Relaxed structures from a DFT study of Al on Ge's site at the intrinsic stacking fault on (111) in Ge (Fd-3m)

They can include metastable forms, forms that only their symmetry keeps from distorting, and reference structures, such as a clean host or a free molecule. Many lattices were held, and may come from another functional. Learned potentials proposed many of the starting structures, and made any amorphous part.

A periodic cell with the fault and a point defect at one site (1 Al and 191 Ge atoms, charge -1), relaxed in r2SCAN:
192
Lattice="12.0491 -6.9566 0 0 13.9131 0 0 0 26.2725" pbc="T T T"
Ge 6.025 -3.478 2.436
Ge 10.049 -3.485 2.43
Ge 0 0 2.433
Ge 4.007 -0.003 2.431
Ge 8.033 0 2.438
Ge 2.001 3.472 2.43
Ge 6.024 3.478 2.436
Ge 10.043 3.489 2.43
Ge 0 6.957 2.437
Ge 4.017 6.957 2.438
Ge 8.042 6.954 2.43
Ge 2.006 10.445 2.431
Ge 8.036 -4.639 3.25
Ge 1.995 -1.151 3.27
Ge 6.02 -1.156 3.251
Ge 10.042 -1.165 3.252
Ge 0.001 2.303 3.27
Ge 4.014 2.318 3.25
Ge 8.039 2.323 3.252
Ge 2.009 5.791 3.252
Ge 6.031 5.8 3.251
Ge 10.056 5.806 3.27
Ge 0.001 9.28 3.25
Ge 4.012 9.28 3.251
Ge 8.034 -4.638 5.711
Ge 2.018 -1.164 5.722
Ge 6.024 -1.16 5.713
Ge 10.042 -1.158 5.713
Ge 0 2.33 5.722
Ge 4.015 2.319 5.711
Ge 8.032 2.32 5.713
Ge 2.007 5.798 5.713
Ge 6.025 5.797 5.713
Ge 10.031 5.792 5.722
Ge 0 9.278 5.712
Ge 4.017 9.277 5.713
Ge 10.043 -5.797 6.534
Ge 4.021 -2.321 6.543
Ge 8.034 -2.318 6.532
Ge 2.007 1.16 6.534
Ge 6.024 1.16 6.532
Ge 10.041 1.161 6.532
Ge 0 4.644 6.543
Ge 4.016 4.638 6.532
Ge 8.029 4.636 6.543
Ge 2.008 8.118 6.532
Ge 6.026 8.117 6.532
Ge 0.001 11.597 6.534
Ge 10.039 -5.796 8.991
Ge 4.019 -2.321 8.998
Ge 8.032 -2.318 8.991
Ge 12.048 -2.313 8.998
Ge 2.007 1.16 8.991
Ge 6.023 1.16 8.991
Ge 10.039 1.16 8.991
Ge 4.014 4.638 8.991
Ge 8.027 4.636 8.998
Ge 12.048 4.637 8.991
Ge 2.007 8.117 8.991
Ge 6.023 8.116 8.991
Ge 6.027 -3.479 9.82
Ge 10.04 -3.477 9.816
Ge -0.001 0.001 9.815
Ge 4.016 0.001 9.816
Ge 8.032 0.001 9.816
Ge 2.007 3.479 9.817
Ge 6.021 3.477 9.82
Ge 10.04 3.479 9.817
Ge -0.001 6.961 9.82
Ge 4.016 6.957 9.816
Ge 8.032 6.957 9.816
Ge 2.008 10.436 9.816
Ge 6.026 -3.478 12.295
Ge 10.04 -3.477 12.292
Ge 0 0.001 12.291
Ge 4.016 0.002 12.292
Ge 8.032 0.002 12.292
Ge 2.009 3.48 12.292
Ge 6.023 3.479 12.295
Ge 10.041 3.479 12.292
Ge 0 6.96 12.295
Ge 4.016 6.958 12.292
Ge 8.032 6.959 12.292
Ge 2.008 10.436 12.292
Ge 10.04 -5.796 13.121
Ge 4.015 -2.318 13.118
Ge 8.032 -2.317 13.122
Ge 12.048 -2.319 13.119
Ge 2.007 1.16 13.121
Ge 6.023 1.159 13.123
Ge 10.039 1.161 13.123
Ge 4.014 4.639 13.123
Ge 8.032 4.639 13.119
Ge 2.008 8.117 13.123
Ge 6.023 8.116 13.122
Ge -0.001 11.595 13.121
Ge 10.041 -5.796 15.597
Ge 4.014 -2.317 15.593
Ge 8.033 -2.318 15.598
Ge 2.008 1.16 15.597
Ge 6.024 1.16 15.598
Ge 10.04 1.161 15.599
Ge 0 4.636 15.594
Ge 4.016 4.639 15.599
Ge 8.035 4.64 15.594
Ge 2.008 8.117 15.598
Ge 6.024 8.117 15.598
Ge 0 11.596 15.597
Ge 6.022 -3.475 16.418
Ge 10.042 -3.477 16.422
Ge 0 0.002 16.424
Ge 4.016 0.001 16.422
Ge 8.033 0.002 16.423
Ge 2.008 3.479 16.423
Ge 6.028 3.482 16.418
Ge 10.041 3.48 16.422
Ge 0.001 6.954 16.418
Ge 4.017 6.958 16.423
Ge 8.034 6.958 16.422
Ge 2.009 10.437 16.422
Ge 6.019 -3.475 18.873
Ge 10.041 -3.48 18.88
Ge 0 0 18.882
Ge 4.014 0.001 18.88
Ge 8.032 0 18.881
Ge 2.007 3.477 18.88
Ge 6.029 3.482 18.874
Ge 10.042 3.48 18.88
Ge 0 6.951 18.874
Ge 4.016 6.957 18.881
Ge 8.034 6.957 18.879
Ge 2.006 10.437 18.879
Ge 8.026 -4.633 19.69
Ge 2.007 -1.158 19.707
Ge 6.023 -1.157 19.7
Ge 10.041 -1.161 19.7
Ge 0 2.318 19.707
Ge 4.023 2.323 19.691
Ge 8.035 2.32 19.7
Ge 2.009 5.796 19.7
Ge 6.027 5.799 19.7
Ge 10.042 5.798 19.707
Ge 0 9.268 19.691
Ge 4.014 9.277 19.7
Ge 8.029 -4.635 22.145
Ge 4.02 2.321 22.146
Ge 0 9.271 22.146
Ge 2 -1.155 22.168
Ge 6.022 -1.158 22.161
Ge 10.041 -1.162 22.16
Ge 0 2.309 22.168
Ge 8.035 2.321 22.161
Ge 2.008 5.794 22.161
Ge 6.027 5.798 22.16
Ge 10.049 5.802 22.168
Ge 4.014 9.277 22.16
Ge 10.024 -5.786 22.987
Ge 4.012 -2.315 22.981
Ge 8.03 -2.319 22.976
Ge 2.026 1.17 22.988
Ge 6.026 1.163 22.977
Ge 10.044 1.157 22.977
Ge 0 4.632 22.981
Ge 4.02 4.637 22.977
Ge 8.039 4.641 22.98
Ge 2.007 8.114 22.977
Ge 6.024 8.12 22.976
Ge 0 11.574 22.987
Ge 10.048 -5.801 25.437
Ge 4.006 -2.312 25.442
Ge 8.027 -2.312 25.439
Ge 2.002 1.156 25.438
Ge 6.034 1.161 25.439
Ge 10.038 1.151 25.439
Ge 0 4.625 25.442
Ge 4.023 4.645 25.439
Ge 8.044 4.644 25.442
Ge 2.012 8.107 25.439
Ge 6.016 8.118 25.439
Ge 0 11.602 25.438
Ge 6.018 -3.474 26.247
Ge 10.024 -3.487 26.237
Ge 4.018 0.02 26.238
Ge 8.034 0 26.249
Ge 2.027 3.47 26.238
Ge 6.033 3.483 26.247
Ge 10.058 3.468 26.238
Ge 0.001 6.948 26.247
Ge 4.017 6.957 26.249
Ge 8.032 6.977 26.238
Ge 1.992 10.424 26.238
Al 0.001 0 26.253
